Relaxed structures from a DFT study of the intrinsic stacking fault on (111) in a random zinc-blende Al0.75In0.25As alloy

They can include metastable forms and reference structures, such as a clean host or a free molecule. Learned potentials proposed many of the starting structures, and made any amorphous part.

The alloy (54 Al, 72 As and 18 In atoms), relaxed in r2SCAN:
144
Lattice="12.2645 -7.0809 0 0 14.1618 0 0 -2.3603 20.051" pbc="T T T"
Al 10.229 -5.865 0.43
Al 8.166 -2.383 0.38
Al 12.248 -2.408 0.409
In 10.194 1.141 0.401
Al 2.019 1.225 0.414
Al 6.124 1.151 0.444
Al 4.068 4.726 0.383
In 8.181 4.747 0.413
Al 6.142 8.276 0.355
Al -0.001 11.833 0.449
Al 4.144 -2.352 0.455
In 2.077 8.227 0.464
As 8.224 -2.253 2.842
As 1.94 1.272 2.849
As 4.069 4.887 2.848
As 6.048 8.209 2.825
As 10.297 -5.973 2.894
As 4.226 -2.409 2.908
As 12.249 -2.351 2.895
As 6.26 1.143 2.908
As 12.116 4.61 2.898
As 10.223 1.162 3.03
As 8.167 4.705 3.041
As 2.029 8.268 3.093
In 8.168 -4.711 3.746
Al 12.224 -4.691 3.748
In 2.009 -1.207 3.688
Al 6.207 -1.18 3.744
In 4.11 2.419 3.722
Al 6.133 5.919 3.715
Al 4.114 9.435 3.736
Al 10.244 -1.184 3.759
Al 8.211 2.348 3.812
Al 12.232 2.324 3.794
Al 2.004 5.898 3.76
Al 10.202 5.88 3.792
As 12.231 -4.726 6.232
As 6.264 -1.22 6.22
As 10.223 -1.234 6.24
As 12.148 2.27 6.248
As 1.929 5.837 6.223
As 6.257 5.879 6.176
As 4.214 9.536 6.179
As 1.911 -1.106 6.29
As 8.178 2.326 6.283
As 4.079 2.519 6.335
As 10.216 5.885 6.274
As 8.21 -4.726 6.37
Al 6.177 3.576 7.018
Al 12.188 -7.044 7.105
Al 6.2 -3.524 7.108
Al 10.24 -3.547 7.11
Al 12.218 -0.05 7.081
In 4.11 0.019 7.11
Al 8.242 -0.026 7.078
Al 1.969 3.537 7.09
Al 10.2 3.526 7.079
In 4.1 7.075 7.06
Al 8.208 7.086 7.085
In 2.012 10.598 7.15
As 6.143 3.58 9.442
As 8.328 -0.082 9.55
As 10.342 3.47 9.538
As 8.171 7.225 9.55
As 12.195 -7.089 9.581
As 6.138 -3.495 9.581
As 10.234 -3.544 9.587
As 1.901 3.476 9.552
As 0.045 7.037 9.567
As 3.95 -0.069 9.72
As 4.096 7.231 9.671
As 2.034 10.609 9.784
Al 10.21 -5.868 10.426
Al 8.207 -2.398 10.402
Al 12.229 -2.371 10.438
Al 1.934 1.17 10.427
In 6.166 1.16 10.392
Al 10.309 1.15 10.394
Al 12.248 4.745 10.437
Al 6.152 8.335 10.443
Al 4.106 -2.397 10.463
In 4.036 4.728 10.456
In 8.231 4.758 10.45
Al 2.019 8.24 10.474
As 10.174 -5.89 12.918
As 8.202 -2.478 12.881
As 4.239 -2.42 12.905
As 12.233 -2.376 12.929
As 1.89 1.265 12.895
As 10.362 1.256 12.873
As 12.136 4.832 12.911
As 2.057 8.074 12.935
As 6.144 8.216 12.93
As 6.176 1.337 12.992
As 4.082 4.683 13.087
As 8.162 4.752 13.076
In 2.02 10.592 13.691
Al 12.193 -7.012 13.769
Al 6.199 -3.62 13.763
Al 10.222 -3.572 13.765
In 8.245 -0.011 13.818
Al 12.259 -0.05 13.761
In 4.052 0.05 13.781
Al 1.998 3.562 13.802
Al 10.202 3.561 13.772
Al 4.129 7.04 13.788
Al 8.181 7.105 13.805
Al 6.146 3.593 13.881
As 12.253 -6.923 16.25
As 6.252 -3.626 16.235
As 12.143 -0.095 16.235
As 10.092 3.461 16.238
As 10.208 -3.552 16.263
As 2.044 3.578 16.284
As 4.227 7.018 16.262
As 8.221 7.081 16.291
As 2.043 10.634 16.287
As 4.063 0.149 16.398
As 6.154 3.534 16.353
As 8.14 -0.033 16.451
Al 10.211 -5.869 17.129
Al 8.191 -2.402 17.113
Al 12.239 -2.411 17.076
Al 10.196 1.15 17.097
Al 4.114 4.699 17.088
Al 8.168 4.742 17.11
In 12.185 4.762 17.145
In 2.041 8.19 17.146
Al 6.197 8.232 17.126
In 4.163 -2.341 17.197
Al 6.125 1.205 17.182
Al 2.011 1.263 17.153
As 10.342 1.233 19.532
As 0.012 4.578 19.534
As 4.204 4.661 19.545
As 10.213 -5.898 19.623
As 8.045 -2.445 19.565
As 6.035 1.105 19.643
As 2.024 1.193 19.629
As 8.205 4.862 19.58
As 6.127 8.261 19.609
As 4.067 -2.356 19.821
As 12.253 4.748 19.763
As 2.068 8.376 19.763

The alloy (54 Al, 72 As and 18 In atoms), relaxed in r2SCAN:
144
Lattice="12.2645 -7.0809 0 0 14.1618 0 2.0441 1.1802 20.0499" pbc="T T T"
Al 8.161 -2.381 0.382
Al 12.244 -2.407 0.408
In 10.196 1.148 0.395
Al 2.019 1.229 0.411
Al 6.125 1.159 0.446
Al 4.07 4.726 0.389
In 8.188 4.753 0.423
Al 12.266 4.752 0.45
Al 6.145 8.273 0.356
Al 10.224 8.296 0.432
In 2.081 8.224 0.461
Al 4.146 11.81 0.452
As 8.218 -2.252 2.844
As 1.937 1.274 2.846
As 6.05 8.2 2.825
As 12.247 -2.355 2.894
As 6.259 1.144 2.912
As 12.115 4.608 2.899
As 4.068 4.881 2.855
As 10.29 8.184 2.898
As 4.224 11.75 2.904
As 10.219 1.161 3.025
As 8.169 4.706 3.05
As 2.03 8.263 3.09
Al 12.218 -4.694 3.746
Al 6.201 -1.18 3.744
In 4.108 2.413 3.732
Al 6.13 5.913 3.727
Al 4.119 9.432 3.726
In 8.163 9.454 3.746
In 2.009 12.958 3.683
Al 10.244 -1.185 3.754
Al 8.211 2.35 3.818
Al 12.23 2.32 3.786
Al 2.003 5.895 3.76
Al 10.204 5.877 3.802
As 12.223 -4.726 6.231
As 6.258 -1.216 6.22
As 10.23 -1.231 6.233
As 12.15 2.269 6.237
As 1.932 5.837 6.224
As 6.255 5.876 6.191
As 4.229 9.54 6.164
As 8.183 2.333 6.29
As 4.079 2.513 6.347
As 10.218 5.885 6.287
As 1.914 13.067 6.285
As 8.207 9.448 6.368
Al 6.175 3.569 7.039
Al 10.237 -3.541 7.113
In 4.109 0.014 7.138
Al 8.244 -0.027 7.056
Al 12.223 -0.047 7.081
Al 1.963 3.533 7.084
Al 10.212 3.521 7.094
In 4.097 7.087 7.061
Al 8.207 7.098 7.078
Al 12.189 7.12 7.113
In 2.022 10.599 7.106
Al 6.199 10.647 7.12
As 8.332 -0.096 9.515
As 1.884 3.467 9.54
As 6.135 3.562 9.47
As 8.168 7.247 9.535
As 10.227 -3.538 9.594
As 12.318 -0.04 9.569
As 10.366 3.454 9.56
As 12.196 7.068 9.592
As 6.134 10.674 9.6
As 4.086 7.253 9.672
As 2.045 10.6 9.724
As 3.947 -0.086 9.755
Al 8.203 -2.389 10.418
Al 12.225 -2.363 10.435
In 6.186 1.127 10.401
Al 10.298 1.118 10.395
Al 1.931 1.172 10.446
In 4.008 4.746 10.413
Al 12.295 4.731 10.429
In 8.248 4.775 10.39
Al 10.209 8.298 10.429
Al 2.011 8.267 10.487
Al 6.148 8.341 10.455
Al 4.082 11.735 10.493
As 8.183 -2.407 12.91
As 12.22 -2.352 12.924
As 10.251 1.059 12.877
As 1.912 1.288 12.92
As 12.393 4.801 12.898
As 6.136 8.241 12.946
As 10.199 8.293 12.921
As 6.286 1.131 13.006
As 3.944 4.789 13.027
As 8.21 4.871 12.989
As 2.004 8.232 12.966
As 4.119 11.613 12.952
In 4.055 -0.034 13.709
Al 12.218 7.116 13.748
Al 10.219 -3.537 13.762
Al 8.256 -0.088 13.771
Al 12.259 -0.039 13.786
In 10.279 3.525 13.82
Al 1.957 3.597 13.803
Al 4.068 7.123 13.791
Al 8.19 7.155 13.811
Al 2.04 10.573 13.76
Al 6.186 10.565 13.776
In 6.117 3.594 13.852
As 8.306 -0.096 16.242
As 12.118 7.011 16.217
As 1.92 10.533 16.233
As 10.264 -3.552 16.259
As 4.077 0.014 16.303
As 12.252 -0.014 16.278
As 2.026 3.695 16.276
As 4.103 7.136 16.276
As 8.196 7.083 16.299
As 6.273 10.552 16.252
As 10.18 3.506 16.453
As 6.117 3.691 16.452
Al 8.247 -2.403 17.117
Al 12.243 -2.336 17.133
Al 10.235 1.138 17.122
Al 12.233 4.7 17.085
Al 2.025 8.216 17.071
Al 6.17 8.241 17.087
Al 10.2 8.284 17.098
In 4.087 11.726 17.144
In 1.948 1.216 17.154
In 6.212 1.187 17.204
Al 4.055 4.816 17.154
Al 8.18 4.764 17.184
As 12.387 4.782 19.523
As 2.058 8.12 19.53
As 6.256 8.199 19.544
As 8.173 -2.365 19.603
As 12.25 -2.359 19.626
As 10.088 1.1 19.571
As 4.067 4.742 19.63
As 8.089 4.658 19.646
As 10.248 8.403 19.57
As 2.03 1.208 19.769
As 6.114 1.186 19.826
As 4.115 11.914 19.76

The alloy (54 Al, 72 As and 18 In atoms), relaxed in r2SCAN:
144
Lattice="12.2645 -7.0809 0 0 14.1618 0 -2.0441 1.1802 20.0511" pbc="T T T"
Al 10.226 -5.869 0.435
Al 8.165 -2.389 0.373
In 10.194 1.144 0.389
Al 2.016 1.232 0.419
Al 6.124 1.158 0.44
Al -0.018 4.667 0.416
Al 4.062 4.73 0.389
In 8.181 4.748 0.417
Al 6.139 8.272 0.354
Al 0.001 11.837 0.45
Al 4.147 -2.351 0.452
In 2.085 8.226 0.463
As 8.228 -2.259 2.835
As 6.05 8.199 2.823
As 4.227 -2.409 2.903
As 6.26 1.144 2.906
As 1.94 1.275 2.855
As -0.014 4.72 2.903
As 4.067 4.886 2.854
As 10.295 8.183 2.902
As -0.149 11.69 2.898
As 10.223 1.16 3.019
As 8.17 4.704 3.046
As 2.035 8.263 3.092
In 8.163 -4.713 3.747
Al 6.213 -1.184 3.729
In 4.112 2.42 3.73
Al 6.132 5.911 3.726
Al 4.121 9.435 3.724
In 2.006 12.957 3.683
Al 10.246 -1.184 3.753
Al 8.213 2.347 3.809
Al -0.044 2.383 3.762
Al 2.002 5.895 3.768
Al 10.204 5.878 3.805
Al -0.031 9.402 3.781
As 6.274 -1.222 6.201
As 10.227 -1.226 6.234
As 1.924 5.836 6.233
As 6.249 5.87 6.191
As -0.114 9.356 6.232
As 4.224 9.546 6.161
As 1.902 -1.095 6.284
As -0.044 2.349 6.251
As 8.178 2.329 6.278
As 4.076 2.52 6.345
As 10.213 5.886 6.292
As 8.199 -4.722 6.37
Al 6.179 3.562 7.044
In 4.093 7.092 7.048
Al 6.196 -3.513 7.119
Al 10.226 -3.538 7.106
In 4.121 0.008 7.08
Al 8.244 -0.022 7.062
Al 1.96 3.532 7.102
Al 10.204 3.518 7.078
Al -0.047 7.045 7.084
Al 8.198 7.089 7.086
In 2.022 10.602 7.115
Al -0.081 14.193 7.142
As 8.325 -0.082 9.528
As 10.355 3.446 9.535
As 6.154 3.546 9.477
As 8.155 7.231 9.546
As 6.131 -3.479 9.601
As 10.213 -3.528 9.578
As 1.89 3.466 9.566
As 0.044 7.062 9.574
As -0.067 14.136 9.636
As 3.972 -0.099 9.679
As 4.086 7.262 9.654
As 2.056 10.605 9.736
Al 10.191 -5.85 10.415
Al 8.193 -2.373 10.422
Al 1.986 1.141 10.414
In 6.164 1.113 10.429
Al 10.283 1.133 10.42
Al -0.056 4.733 10.407
In 4.036 4.756 10.389
In 8.257 4.759 10.422
Al 6.139 8.353 10.449
Al 0.013 11.767 10.439
Al 2.018 8.269 10.489
Al 4.087 11.759 10.496
As 10.102 -5.79 12.893
As 8.137 -2.349 12.915
As 2.177 1.134 12.865
As 10.196 1.163 12.918
As -0.141 4.805 12.876
As 6.125 8.296 12.939
As 0.016 11.636 12.911
As 6.171 1.065 13.045
As 8.323 4.801 13.035
As 4.115 4.857 12.991
As 2.03 8.226 12.97
As 4.102 11.744 12.968
In -0.021 14.143 13.696
Al 6.147 -3.539 13.79
Al 10.16 -3.472 13.751
Al 4.124 -0.08 13.774
Al 8.209 -0.045 13.805
Al 10.247 3.483 13.785
In 1.995 3.583 13.798
Al -0.032 7.105 13.774
Al 4.101 7.146 13.808
Al 8.15 7.139 13.774
Al 2.074 10.566 13.766
In 6.179 3.547 13.884
As 10.216 -3.381 16.236
As 4.188 -0.087 16.245
As 8.038 7.025 16.239
As 2.175 10.547 16.244
As 6.181 -3.546 16.279
As -0.007 0.01 16.291
As 8.177 -0.017 16.295
As 10.109 3.437 16.255
As 0.009 7.119 16.261
As 4.112 7.084 16.298
As 2.019 3.687 16.409
As 6.087 3.517 16.503
In 10.139 -5.85 17.147
Al 8.173 -2.34 17.132
Al 6.14 1.133 17.115
Al 10.212 1.123 17.091
Al 8.156 4.704 17.092
Al -0.032 4.808 17.147
Al 2.075 8.234 17.073
Al 6.112 8.288 17.111
Al 4.147 11.763 17.112
In 2.108 1.199 17.213
Al 4.074 4.766 17.183
In 0.004 11.727 17.152
As 10.239 1.033 19.545
As 8.301 4.782 19.529
As 2.163 8.198 19.534
As 8.17 -2.365 19.625
As 5.998 1.092 19.567
As -0.022 4.738 19.626
As 3.985 4.658 19.645
As 6.157 8.402 19.58
As 4.082 11.795 19.6
As 10.209 -5.869 19.765
As 2.02 1.189 19.832
As 0.027 11.917 19.766

The alloy (54 Al, 72 As and 18 In atoms), relaxed in r2SCAN:
144
Lattice="12.2645 -7.0809 0 0 14.1618 0 2.0441 1.1802 20.0508" pbc="T T T"
Al 8.174 -2.381 0.377
Al 12.255 -2.408 0.404
In 10.203 1.137 0.427
Al 2.018 1.23 0.417
Al 6.127 1.156 0.425
Al 4.077 4.735 0.388
In 8.167 4.748 0.419
Al 12.247 4.738 0.439
Al 6.147 8.283 0.369
Al 10.221 8.294 0.436
In 2.087 8.237 0.458
Al 4.151 11.812 0.457
As 8.226 -2.252 2.84
As 6.051 8.207 2.838
As 12.252 -2.357 2.892
As 6.259 1.144 2.894
As 1.94 1.274 2.853
As 12.11 4.602 2.891
As 4.076 4.884 2.853
As 10.291 8.187 2.901
As 4.227 11.754 2.908
As 10.225 1.158 3.049
As 8.162 4.705 3.046
As 2.035 8.269 3.089
Al 6.208 -1.178 3.737
In 4.114 2.416 3.728
Al 6.131 5.916 3.734
Al 4.118 9.44 3.737
In 2.003 12.953 3.677
Al 12.221 -4.695 3.754
Al 10.249 -1.192 3.763
Al 8.205 2.347 3.811
Al 12.238 2.323 3.796
Al 2.007 5.897 3.753
Al 10.2 5.876 3.793
In 8.167 9.457 3.754
As 12.224 -4.731 6.241
As 6.262 -1.217 6.213
As 10.23 -1.236 6.243
As 12.152 2.272 6.248
As 1.934 5.838 6.216
As 6.25 5.873 6.199
As 4.217 9.552 6.178
As 8.169 2.325 6.28
As 4.079 2.513 6.342
As 10.208 5.881 6.276
As 1.901 13.058 6.279
As 8.208 9.445 6.376
Al 6.173 3.565 7.048
Al 10.24 -3.546 7.125
In 4.103 0.007 7.109
Al 8.244 -0.028 7.064
Al 12.227 -0.048 7.078
Al 1.967 3.537 7.083
Al 10.194 3.516 7.072
In 4.094 7.094 7.057
Al 8.204 7.094 7.081
Al 12.179 7.108 7.113
In 2.014 10.606 7.148
Al 6.201 10.649 7.119
As 8.333 -0.089 9.528
As 10.33 3.446 9.53
As 1.904 3.479 9.542
As 6.143 3.554 9.482
As 8.17 7.244 9.54
As 10.241 -3.541 9.606
As 12.331 -0.036 9.563
As 12.187 7.052 9.595
As 6.146 10.683 9.598
As 3.941 -0.09 9.719
As 4.089 7.271 9.666
As 2.036 10.621 9.778
Al 8.218 -2.385 10.417
Al 12.241 -2.357 10.43
In 6.163 1.11 10.397
Al 10.312 1.121 10.381
Al 1.932 1.166 10.4
Al 12.232 4.707 10.431
In 4.03 4.768 10.406
In 8.241 4.779 10.415
Al 10.213 8.29 10.431
Al 6.154 8.351 10.444
Al 2.015 8.275 10.492
Al 4.102 11.752 10.49
As 1.88 1.254 12.845
As 8.238 -2.383 12.901
As 12.281 -2.346 12.911
As 10.351 1.08 12.853
As 12.075 4.633 12.891
As 6.163 8.293 12.927
As 10.19 8.27 12.917
As 4.205 11.7 12.941
As 6.147 1.047 12.999
As 4.087 4.883 13.015
As 8.149 4.857 13.021
As 2.042 8.262 12.966
Al 12.177 -4.672 13.737
In 1.999 12.937 13.681
Al 6.206 -1.272 13.763
Al 10.254 -1.213 13.755
Al 12.266 2.325 13.768
In 4.047 2.389 13.783
In 8.256 2.357 13.788
Al 2.01 5.927 13.802
Al 6.127 5.984 13.813
Al 10.191 5.95 13.816
Al 4.109 9.381 13.767
Al 8.185 9.453 13.762
As 12.111 -4.621 16.212
As 6.263 -1.252 16.22
As 4.092 9.26 16.243
As 10.225 -1.165 16.255
As 12.28 2.338 16.264
As 2.007 5.869 16.281
As 6.146 5.893 16.293
As 10.215 5.945 16.31
As 8.162 9.44 16.251
As 1.944 12.921 16.286
As 8.338 2.449 16.39
As 4.084 2.48 16.384
Al 8.236 -2.392 17.112
Al 12.23 -2.335 17.12
Al 10.272 1.162 17.113
Al 12.219 4.689 17.077
Al 4.08 4.799 17.148
Al 8.19 4.77 17.142
Al 2.028 8.201 17.072
Al 6.165 8.227 17.081
Al 10.186 8.302 17.098
In 4.108 11.735 17.14
In 1.947 1.212 17.173
In 6.2 1.185 17.202
As 12.357 4.756 19.528
As 2.064 8.123 19.539
As 6.265 8.209 19.546
As 8.179 -2.359 19.608
As 12.261 -2.364 19.622
As 10.107 1.1 19.57
As 4.085 4.742 19.633
As 8.073 4.653 19.616
As 10.242 8.405 19.579
As 2.025 1.2 19.789
As 6.107 1.184 19.829
As 4.116 11.928 19.759

The alloy (54 Al, 72 As and 18 In atoms), relaxed in r2SCAN:
144
Lattice="12.2645 -7.0809 0 0 14.1618 0 -2.0441 1.1802 20.0521" pbc="T T T"
Al 10.236 -5.87 0.42
Al 8.177 -2.387 0.385
Al 4.141 -2.346 0.444
In 10.207 1.141 0.407
Al 2.01 1.231 0.422
Al 6.116 1.162 0.433
Al 0.004 4.653 0.412
Al 4.071 4.729 0.373
In 8.168 4.756 0.421
Al 6.146 8.277 0.372
Al -0.014 11.835 0.449
In 2.097 8.233 0.472
As 8.229 -2.256 2.846
As 4.07 4.883 2.842
As 6.049 8.202 2.839
As 4.223 -2.406 2.897
As 6.254 1.145 2.899
As 1.932 1.275 2.856
As -0.008 4.716 2.898
As 10.298 8.182 2.89
As -0.155 11.691 2.898
As 10.225 1.16 3.036
As 8.161 4.704 3.047
As 2.036 8.27 3.099
In 8.172 -4.713 3.749
Al 6.207 -1.18 3.731
In 4.107 2.417 3.724
Al 6.127 5.912 3.732
Al 4.12 9.442 3.735
In 2.005 12.955 3.681
Al 10.253 -1.189 3.758
Al 8.206 2.346 3.808
Al -0.047 2.383 3.764
Al 2.008 5.895 3.757
Al 10.198 5.878 3.797
Al -0.03 9.406 3.793
As 6.266 -1.219 6.207
As 10.236 -1.235 6.238
As -0.04 2.349 6.249
As 1.935 5.837 6.219
As 6.253 5.871 6.198
As -0.111 9.355 6.246
As 4.223 9.551 6.174
As 8.174 2.326 6.277
As 4.077 2.514 6.337
As 10.209 5.882 6.282
As 1.904 13.059 6.282
As 8.214 -4.721 6.373
Al 6.172 3.562 7.041
Al 6.207 -3.515 7.113
Al 10.239 -3.542 7.127
In 4.108 0.009 7.101
Al 8.247 -0.028 7.054
Al 1.967 3.537 7.088
Al 10.197 3.517 7.079
Al -0.036 7.037 7.08
In 4.096 7.092 7.053
Al 8.205 7.092 7.089
In 2.019 10.605 7.141
Al -0.084 14.189 7.121
As 8.331 -0.088 9.517
As 1.899 3.478 9.548
As 6.129 3.545 9.473
As 10.328 3.452 9.54
As 6.145 -3.484 9.59
As 10.232 -3.533 9.61
As 0.062 7.051 9.567
As 8.166 7.238 9.551
As -0.081 14.133 9.604
As 3.94 -0.089 9.708
As 4.085 7.264 9.661
As 2.039 10.619 9.77
Al 10.209 -5.863 10.436
Al 8.206 -2.376 10.418
In 6.163 1.102 10.391
Al 10.302 1.125 10.383
Al 1.935 1.161 10.401
Al -0.027 4.729 10.429
In 4.027 4.764 10.413
In 8.221 4.764 10.415
Al 6.145 8.348 10.443
Al -0.019 11.787 10.435
Al 2.019 8.275 10.49
Al 4.105 11.755 10.474
As 1.893 1.244 12.847
As 10.188 -5.874 12.923
As 8.216 -2.366 12.903
As 10.336 1.08 12.856
As 0.018 4.743 12.908
As 6.149 8.293 12.925
As -0.159 11.71 12.898
As 4.215 11.708 12.92
As 6.15 1.036 12.99
As 8.125 4.834 13.022
As 4.089 4.876 13.024
As 2.056 8.264 12.964
Al 8.162 -4.693 13.743
Al 10.244 -1.218 13.748
Al -0.064 2.414 13.726
Al 10.184 5.938 13.738
In 2.028 12.935 13.715
Al 6.185 -1.265 13.807
In 8.242 2.339 13.833
In 4.06 2.379 13.787
Al 2.016 5.932 13.803
Al 6.118 5.993 13.833
Al 0.003 9.387 13.752
Al 4.11 9.409 13.774
As 8.033 -4.625 16.215
As 10.196 -1.208 16.243
As 0 2.493 16.192
As 10.131 5.853 16.184
As -0.002 9.276 16.234
As 2.168 -1.234 16.326
As 6.147 -1.183 16.294
As 2.047 5.884 16.283
As 6.119 5.946 16.325
As 4.072 9.431 16.26
As 4.232 2.444 16.388
As 8.211 2.337 16.457
In 10.165 -5.862 17.116
Al 8.166 -2.341 17.122
Al 10.238 1.102 17.114
Al 6.162 1.151 17.142
Al 8.151 4.727 17.088
Al -0.015 4.774 17.105
Al 4.092 4.764 17.142
Al 2.067 8.224 17.07
Al 6.101 8.302 17.106
In -0.007 11.744 17.148
Al 4.153 11.759 17.137
In 2.072 1.227 17.203
As 8.281 4.779 19.537
As 2.175 8.205 19.538
As 8.181 -2.362 19.623
As 10.259 1.023 19.572
As 6.003 1.098 19.594
As -0.003 4.724 19.6
As 3.989 4.656 19.617
As 6.157 8.411 19.583
As 4.091 11.797 19.627
As 10.217 -5.878 19.744
As 2.004 1.197 19.828
As 0.013 11.923 19.766

The alloy (54 Al, 72 As and 18 In atoms), relaxed in r2SCAN:
144
Lattice="12.2645 -7.0809 0 0 14.1618 0 0 -2.3603 20.0529" pbc="T T T"
Al 10.232 -5.865 0.432
Al 8.172 -2.368 0.362
Al 12.249 -2.411 0.417
Al 4.146 -2.342 0.443
Al 6.126 1.143 0.44
In 10.201 1.129 0.419
Al 2.016 1.216 0.413
Al 4.072 4.725 0.385
In 8.18 4.738 0.405
Al 6.143 8.293 0.384
Al 12.259 4.74 0.452
In 2.077 8.245 0.454
As 8.227 -2.249 2.83
As 1.94 1.265 2.849
As 6.05 8.211 2.849
As 10.3 -5.976 2.898
As 4.222 -2.408 2.896
As 12.252 -2.357 2.901
As 6.258 1.135 2.904
As 12.113 4.602 2.899
As 4.074 4.883 2.85
As 10.223 1.156 3.043
As 8.165 4.701 3.037
As 2.032 8.272 3.086
In 8.175 -4.703 3.748
In 2.005 -1.212 3.685
Al 6.206 -1.187 3.735
In 4.111 2.414 3.722
Al 6.133 5.914 3.727
Al 4.114 9.442 3.738
Al 12.226 -4.696 3.755
Al 10.247 -1.19 3.764
Al 8.206 2.346 3.809
Al 12.235 2.32 3.799
Al 2.008 5.9 3.753
Al 10.199 5.875 3.791
As 12.227 -4.726 6.241
As 6.263 -1.22 6.209
As 10.232 -1.232 6.243
As 1.935 5.845 6.217
As 6.254 5.877 6.192
As 4.217 9.554 6.179
As 1.904 -1.103 6.284
As 8.172 2.327 6.279
As 12.153 2.273 6.253
As 4.078 2.516 6.336
As 10.211 5.882 6.274
As 8.212 -4.714 6.373
Al 6.173 3.567 7.036
Al 12.181 -7.05 7.109
Al 6.202 -3.514 7.119
Al 10.24 -3.541 7.124
In 4.107 0.011 7.101
Al 8.242 -0.029 7.058
Al 12.227 -0.046 7.088
Al 1.968 3.543 7.082
Al 10.196 3.518 7.077
In 4.098 7.094 7.058
Al 8.208 7.094 7.079
In 2.015 10.606 7.154
As 8.324 -0.097 9.52
As 10.335 3.446 9.536
As 1.902 3.482 9.54
As 6.139 3.553 9.467
As 8.175 7.234 9.54
As 12.188 -7.107 9.589
As 6.142 -3.484 9.599
As 10.236 -3.538 9.606
As 0.06 7.042 9.578
As 3.942 -0.089 9.709
As 4.092 7.258 9.669
As 2.037 10.616 9.785
Al 10.215 -5.866 10.425
Al 8.21 -2.388 10.424
Al 12.237 -2.364 10.441
In 6.161 1.114 10.384
Al 10.293 1.118 10.379
Al 1.936 1.168 10.386
Al 12.241 4.717 10.433
In 4.032 4.755 10.417
In 8.235 4.764 10.414
Al 6.159 8.344 10.435
Al 4.101 -2.403 10.489
Al 2.021 8.268 10.497
As 10.319 1.079 12.85
As 1.891 1.259 12.827
As 10.196 -5.877 12.91
As 4.205 -2.44 12.94
As 8.226 -2.381 12.913
As 0.014 4.719 12.926
As 12.093 4.657 12.895
As 6.175 8.29 12.914
As 6.146 1.06 12.981
As 8.142 4.839 13.022
As 4.096 4.861 13.028
As 2.054 8.257 12.972
In 2.012 -1.198 13.718
Al 12.253 2.326 13.7
Al 4.131 9.399 13.739
Al 8.188 -4.711 13.769
Al 12.198 -4.698 13.759
Al 6.201 -1.244 13.772
Al 10.251 -1.217 13.756
In 4.046 2.366 13.818
In 8.234 2.352 13.848
Al 2.017 5.911 13.798
Al 6.129 5.988 13.812
Al 10.177 5.962 13.776
As 6.283 -1.103 16.233
As 12.152 2.307 16.153
As 10.081 6.006 16.242
As 4.206 9.376 16.201
As 8.183 -4.706 16.264
As 12.236 -4.749 16.251
As 10.238 -1.201 16.256
As 2.048 -1.052 16.332
As 2.034 5.733 16.265
As 6.115 5.909 16.291
As 4.095 2.338 16.437
As 8.172 2.391 16.478
Al 10.199 -5.865 17.123
Al 8.206 -2.366 17.075
Al 12.241 -2.424 17.075
Al 10.211 1.145 17.088
Al 4.111 4.702 17.112
In 12.192 4.736 17.142
Al 8.147 4.778 17.139
In 2.035 8.223 17.115
Al 6.181 8.244 17.119
In 4.165 -2.342 17.166
Al 2.013 1.243 17.172
Al 6.141 1.172 17.172
As 8.053 -2.427 19.542
As 10.346 1.211 19.535
As 0.019 4.573 19.541
As 10.216 -5.898 19.623
As 6.032 1.087 19.641
As 4.217 4.673 19.572
As 8.196 4.873 19.612
As 6.131 8.27 19.612
As 2.024 1.189 19.651
As 2.068 8.395 19.74
As 4.067 -2.351 19.8
As 12.249 4.731 19.765
